Relaxed structures from a DFT study of Hf on Ge's site at the I3 (T2) stacking fault on (0001) in Ge (P63/mmc)

They can include metastable forms, forms that only their symmetry keeps from distorting, and reference structures, such as a clean host or a free molecule. Many lattices were held, and may come from another functional. Learned potentials proposed many of the starting structures, and made any amorphous part.

A periodic cell with the fault and a point defect at one site (191 Ge and 1 Hf atoms), relaxed in r2SCAN:
192
Lattice="11.9986 -6.9274 0 0 13.8548 0 0 0 26.3789" pbc="T T T"
Ge 6.003 -3.466 0.02
Ge 10 -3.463 0.019
Ge 8.004 0 0.02
Ge 5.999 3.464 0.018
Ge 9.996 3.461 0.02
Ge -0.001 6.932 0.02
Ge 4.001 6.932 0.021
Ge 7.995 6.927 0.02
Ge 2 10.393 0.019
Ge 4.119 -0.068 2.434
Ge 2.001 3.603 2.435
Ge 11.874 6.857 2.435
Ge 10.003 -3.464 2.492
Ge 8.028 -0.006 2.492
Ge 11.989 0.031 2.492
Ge 9.979 3.442 2.492
Ge 5.998 3.463 2.492
Ge 7.97 6.921 2.492
Ge 4.008 6.957 2.492
Ge 2.002 10.396 2.492
Ge 6.021 10.368 2.491
Ge 8.003 -2.311 3.324
Ge 11.983 -2.267 3.325
Ge 6.041 1.15 3.325
Hf 1.996 1.154 3.314
Ge 9.998 1.155 3.334
Ge 7.996 4.617 3.325
Ge 11.972 4.583 3.326
Ge 4.017 4.659 3.325
Ge 1.999 8.088 3.324
Ge 5.999 8.082 3.335
Ge 9.954 8.077 3.326
Ge 4.028 11.512 3.325
Ge 4.005 -2.306 5.8
Ge 8.001 -2.308 5.797
Ge 6 1.15 5.799
Ge 10 1.156 5.801
Ge 0.005 4.622 5.8
Ge 3.996 4.622 5.8
Ge 7.999 4.618 5.797
Ge 11.994 4.621 5.801
Ge 2.001 8.084 5.797
Ge 6 8.083 5.801
Ge 9.999 8.078 5.801
Ge 2 1.156 5.908
Ge 6.002 -3.462 6.631
Ge 10.002 -3.463 6.625
Ge 8.002 0.001 6.632
Ge 5.999 3.464 6.624
Ge 9.999 3.465 6.632
Ge 0.002 6.93 6.631
Ge 4.001 6.93 6.632
Ge 8 6.927 6.632
Ge 2.001 10.394 6.625
Ge 4.018 -0.009 6.67
Ge 2.001 3.485 6.671
Ge 11.983 6.919 6.671
Ge 6.002 -3.464 9.106
Ge 10.001 -3.464 9.103
Ge 4.015 -0.008 9.137
Ge 8.002 -0.001 9.106
Ge 2 3.481 9.137
Ge 5.998 3.463 9.102
Ge 9.997 3.463 9.107
Ge 0.001 6.93 9.106
Ge 4 6.93 9.106
Ge 7.998 6.927 9.106
Ge 11.985 6.919 9.137
Ge 2 10.393 9.103
Ge 9.99 -5.769 9.943
Ge 8.001 -2.31 9.931
Ge 11.991 -2.303 9.943
Ge 2 1.155 9.932
Ge 6.008 1.159 9.943
Ge 9.999 1.155 9.933
Ge 4.007 4.624 9.943
Ge 7.997 4.617 9.931
Ge 11.997 4.608 9.944
Ge 1.999 8.084 9.931
Ge 5.999 8.082 9.933
Ge 4.001 11.536 9.943
Ge 9.996 -5.769 12.392
Ge 8 -2.309 12.384
Ge 11.995 -2.307 12.392
Ge 2.001 1.155 12.383
Ge 6.004 1.159 12.392
Ge 10 1.155 12.386
Ge 4.005 4.62 12.392
Ge 8 4.619 12.384
Ge 2.001 8.083 12.384
Ge 6 8.083 12.386
Ge 0.002 11.541 12.392
Ge 3.999 11.541 12.392
Ge 7.996 -4.616 13.216
Ge 2 -1.154 13.213
Ge 5.999 -1.154 13.209
Ge 9.996 -1.153 13.215
Ge 0.001 2.309 13.213
Ge 3.999 2.309 13.213
Ge 8.002 2.311 13.216
Ge 2 5.773 13.209
Ge 6.003 5.775 13.216
Ge 9.999 5.773 13.209
Ge 0 9.233 13.216
Ge 4 9.233 13.216
Ge 7.998 -4.618 15.69
Ge 1.999 -1.154 15.689
Ge 5.998 -1.154 15.685
Ge 9.997 -1.154 15.69
Ge 0 2.309 15.688
Ge 3.999 2.309 15.689
Ge 7.999 2.31 15.69
Ge 1.999 5.773 15.685
Ge 6 5.773 15.69
Ge 9.998 5.773 15.685
Ge 0 9.236 15.69
Ge 3.999 9.236 15.69
Ge 9.999 -5.773 16.513
Ge 4 -2.308 16.513
Ge 7.998 -2.308 16.513
Ge 2 1.155 16.515
Ge 5.999 1.154 16.514
Ge 9.999 1.155 16.514
Ge 0.001 4.619 16.513
Ge 3.999 4.619 16.513
Ge 8.001 4.619 16.513
Ge 2 8.081 16.513
Ge 6 8.082 16.514
Ge 0 11.547 16.513
Ge 3.999 -2.308 18.965
Ge 7.996 -2.309 18.961
Ge 1.998 1.154 18.967
Ge 5.997 1.152 18.965
Ge 9.997 1.154 18.963
Ge 0 4.618 18.965
Ge 3.996 4.618 18.965
Ge 7.999 4.619 18.961
Ge 11.996 4.619 18.965
Ge 1.998 8.08 18.961
Ge 5.998 8.081 18.963
Ge 9.998 8.08 18.965
Ge 6 -3.465 19.788
Ge 9.997 -3.463 19.783
Ge 0 0.001 19.795
Ge 3.997 0.001 19.796
Ge 8 -0.001 19.788
Ge 1.999 3.462 19.795
Ge 5.999 3.465 19.783
Ge 9.997 3.463 19.788
Ge -0.001 6.929 19.788
Ge 3.999 6.929 19.788
Ge 7.997 6.927 19.788
Ge 1.999 10.39 19.783
Ge 6.003 -3.466 22.259
Ge 9.994 -3.46 22.253
Ge 0.002 0.002 22.27
Ge 3.997 0.002 22.271
Ge 8.003 -0.001 22.259
Ge 2 3.461 22.27
Ge 6.004 3.467 22.254
Ge 9.996 3.462 22.259
Ge -0.001 6.932 22.259
Ge 4 6.932 22.259
Ge 7.995 6.927 22.259
Ge 2 10.386 22.253
Ge 9.991 -5.769 23.081
Ge 7.997 -2.309 23.094
Ge 11.991 -2.305 23.081
Ge 1.998 1.154 23.119
Ge 6.005 1.158 23.081
Ge 9.997 1.155 23.094
Ge 4.005 4.622 23.081
Ge 7.999 4.619 23.094
Ge 1.999 8.081 23.094
Ge 5.998 8.082 23.094
Ge -0.001 11.538 23.081
Ge 3.999 11.538 23.081
Ge 11.984 -2.298 25.547
Ge 6.015 1.161 25.547
Ge 4.013 4.63 25.547
Ge 11.996 4.601 25.547
Ge 9.982 8.089 25.547
Ge 4.002 11.528 25.547
Ge 7.999 -2.309 25.566
Ge 2 1.155 25.601
Ge 9.998 1.155 25.566
Ge 7.998 4.618 25.566
Ge 1.999 8.082 25.566
Ge 5.999 8.082 25.566
Ge 4.036 -0.021 26.364
Ge 2 3.507 26.364
Ge 11.962 6.907 26.364

A periodic cell with the fault and a point defect at one site (191 Ge and 1 Hf atoms), relaxed in r2SCAN:
192
Lattice="11.9986 -6.9274 0 0 13.8548 0 0 0 26.3789" pbc="T T T"
Ge 5.995 -3.46 0.022
Ge 9.97 -3.428 0.023
Hf 0.002 0.002 0.008
Ge 4.044 0.007 0.023
Ge 8 0.001 0.032
Ge 9.983 3.424 0.023
Ge 2.028 3.499 0.023
Ge 6.002 3.466 0.022
Ge 0 6.922 0.022
Ge 4.001 6.928 0.032
Ge 7.956 6.934 0.023
Ge 2.016 10.349 0.023
Ge 5.998 -3.463 2.494
Ge 9.994 -3.465 2.498
Ge 4.001 0.006 2.498
Ge 7.999 0 2.499
Ge 2.005 3.462 2.498
Ge 6.001 3.466 2.495
Ge 10.003 3.461 2.497
Ge -0.001 6.926 2.494
Ge 3.999 6.928 2.499
Ge 7.998 6.933 2.498
Ge 1.996 10.388 2.497
Ge 0 0 2.602
Ge 3.997 -2.308 3.323
Ge 7.996 -2.309 3.329
Ge 5.999 1.157 3.329
Ge 9.998 1.153 3.329
Ge -0.001 4.616 3.323
Ge 4 4.619 3.329
Ge 8 4.62 3.323
Ge 1.998 8.08 3.329
Ge 5.997 8.083 3.329
Ge 9.981 -5.763 3.367
Ge 2.015 1.164 3.367
Ge -0.001 11.526 3.367
Ge 9.984 -5.764 5.83
Ge 3.997 -2.308 5.798
Ge 7.996 -2.308 5.801
Ge 2.014 1.163 5.83
Ge 6.001 1.157 5.801
Ge 9.998 1.152 5.801
Ge -0.001 4.616 5.798
Ge 4.001 4.62 5.801
Ge 8.001 4.62 5.798
Ge 1.999 8.08 5.801
Ge 5.997 8.084 5.801
Ge 0 11.529 5.83
Ge 5.998 -3.462 6.63
Ge 9.998 -3.454 6.643
Ge 0.001 0.001 6.629
Ge 4.009 -0.002 6.642
Ge 7.999 0.001 6.632
Ge 2.002 3.474 6.642
Ge 6.002 3.466 6.63
Ge 9.992 3.458 6.643
Ge 0 6.926 6.63
Ge 4 6.928 6.632
Ge 7.991 6.925 6.643
Ge 2.008 10.386 6.643
Ge 5.998 -3.463 9.104
Ge 9.999 -3.459 9.113
Ge -0.001 0 9.103
Ge 4.002 -0.002 9.113
Ge 7.999 0 9.106
Ge 1.999 3.468 9.113
Ge 5.999 3.464 9.104
Ge 9.994 3.463 9.113
Ge 0 6.927 9.104
Ge 3.999 6.928 9.106
Ge 7.995 6.925 9.113
Ge 2.003 10.39 9.113
Ge 9.997 -5.773 9.93
Ge 4 -2.31 9.938
Ge 7.996 -2.309 9.933
Ge 11.997 -2.307 9.938
Ge 1.999 1.155 9.93
Ge 6 1.156 9.933
Ge 9.998 1.153 9.933
Ge 4 4.619 9.933
Ge 7.996 4.617 9.938
Ge 1.998 8.08 9.933
Ge 5.996 8.083 9.933
Ge -0.001 11.546 9.931
Ge 9.999 -5.772 12.382
Ge 4 -2.308 12.387
Ge 7.998 -2.308 12.383
Ge 2 1.156 12.382
Ge 6 1.157 12.383
Ge 10 1.155 12.383
Ge 0 4.62 12.387
Ge 4.001 4.619 12.383
Ge 7.998 4.619 12.387
Ge 1.999 8.082 12.383
Ge 5.999 8.084 12.383
Ge 0 11.547 12.382
Ge 7.999 -4.618 13.21
Ge 1.998 -1.154 13.209
Ge 5.999 -1.153 13.209
Ge 9.997 -1.154 13.209
Ge -0.001 2.309 13.209
Ge 3.998 2.309 13.21
Ge 7.999 2.308 13.209
Ge 2.001 5.773 13.209
Ge 5.998 5.775 13.209
Ge 9.999 5.774 13.209
Ge -0.001 9.238 13.21
Ge 3.998 9.236 13.209
Ge 7.999 -4.618 15.686
Ge 1.998 -1.153 15.685
Ge 5.999 -1.152 15.682
Ge 9.996 -1.155 15.682
Ge -0.001 2.308 15.685
Ge 3.998 2.309 15.686
Ge 8 2.309 15.682
Ge 2.001 5.773 15.682
Ge 5.999 5.776 15.682
Ge 9.999 5.774 15.685
Ge -0.001 9.238 15.686
Ge 3.997 9.236 15.682
Ge 10 -5.772 16.516
Ge 4.001 -2.308 16.504
Ge 7.997 -2.307 16.508
Ge 1.999 1.155 16.516
Ge 6.001 1.157 16.508
Ge 10 1.153 16.508
Ge 0 4.62 16.504
Ge 4.002 4.62 16.508
Ge 7.999 4.619 16.504
Ge 2 8.081 16.508
Ge 5.998 8.085 16.508
Ge 0 11.548 16.516
Ge 10.001 -5.774 18.969
Ge 4.003 -2.312 18.953
Ge 7.995 -2.306 18.958
Ge 1.997 1.154 18.969
Ge 6.002 1.157 18.958
Ge 9.997 1.151 18.958
Ge -0.001 4.624 18.953
Ge 4.002 4.621 18.958
Ge 7.993 4.616 18.953
Ge 1.999 8.078 18.958
Ge 5.995 8.084 18.958
Ge -0.001 11.549 18.969
Ge 6 -3.463 19.789
Ge 9.998 -3.456 19.775
Ge 0 0.001 19.813
Ge 4.006 -0.003 19.775
Ge 7.999 0.001 19.789
Ge 2 3.473 19.775
Ge 5.998 3.464 19.789
Ge 9.992 3.46 19.775
Ge 0 6.929 19.789
Ge 4 6.928 19.789
Ge 7.992 6.925 19.776
Ge 2.006 10.388 19.775
Ge 9.997 -3.445 22.244
Ge 4.017 -0.005 22.244
Ge 2.003 3.483 22.244
Ge 9.986 3.454 22.244
Ge 7.983 6.922 22.244
Ge 2.015 10.381 22.244
Ge 6 -3.462 22.264
Ge 0.002 0.001 22.298
Ge 8 0.001 22.263
Ge 6.001 3.465 22.264
Ge 0.001 6.928 22.264
Ge 4 6.929 22.263
Ge 9.962 -5.751 23.06
Ge 3.998 -2.308 23.094
Ge 7.996 -2.305 23.096
Ge 2.037 1.177 23.061
Ge 6.004 1.156 23.096
Ge 9.997 1.151 23.096
Ge 0 4.617 23.095
Ge 4.003 4.622 23.096
Ge 8 4.619 23.094
Ge 2.001 8.078 23.096
Ge 5.995 8.083 23.096
Ge 0 11.503 23.061
Ge 9.877 -5.702 25.51
Ge 2.124 1.226 25.51
Ge 0 11.407 25.51
Ge 3.995 -2.307 25.569
Ge 7.977 -2.284 25.568
Ge 9.991 1.126 25.569
Ge 6.03 1.162 25.568
Ge -0.001 4.614 25.569
Ge 4.02 4.642 25.568
Ge 8.002 4.62 25.569
Ge 2.01 8.051 25.568
Ge 5.971 8.091 25.569
